Relaxed structures: Pm-3m NdB6(111) on P-6m2 WC(11-20)

1 cell of NdB6(111) on 2 of WC(11-20), with [1-10] along [0001]; the film is strained by −0.4% and −2.9% in the plane and +1.3% along its normal. The learned potential PET-MAD placed the film on the substrate, for up to three pairs of terminations. DFT then relaxed up to 6 Å on each side of the interface, with the rest of the substrate held and the rest of the film rigid, and the same atoms of each slab alone.

The strained slab of Pm-3m NdB6(111) alone (30 B and 5 Nd atoms), relaxed in r2SCAN+rVV10:
35
Lattice="-5.6658 0 0 -2.8329 -5.0315 0 0 0 24" pbc="T T F"
B -4.671 -4.734 6.769
B -3.061 -4.736 6.774
B -1.033 -1.096 6.772
Nd -3.866 -1.802 7.324
B -7.561 -3.998 7.62
B -5.837 -3.997 7.614
B -6.7 -2.498 7.604
B -6.695 -4.494 9.075
B -5.832 -2.98 9.065
B -1.901 -2.981 9.064
Nd -1.034 -0.117 9.578
B -4.741 -2.295 10.084
B -2.994 -2.3 10.086
B -3.865 -0.775 10.08
B -3.874 -2.796 11.513
B -4.737 -1.276 11.506
B -3.001 -1.285 11.507
Nd -6.704 -3.455 11.984
B -3.881 -4.118 12.505
B -5.839 -0.588 12.513
B -1.894 -0.606 12.512
B -4.739 -4.621 13.951
B -3.011 -4.612 13.951
B -1.035 -1.099 13.956
Nd -3.868 -1.77 14.425
B -6.701 -2.436 14.949
B -7.56 -3.929 14.957
B -5.852 -3.934 14.957
B -6.705 -4.412 16.438
B -5.857 -2.934 16.43
B -1.88 -2.932 16.431
Nd -1.04 -0.073 16.791
B -4.666 -2.195 17.22
B -3.07 -2.188 17.22
B -3.873 -0.803 17.22
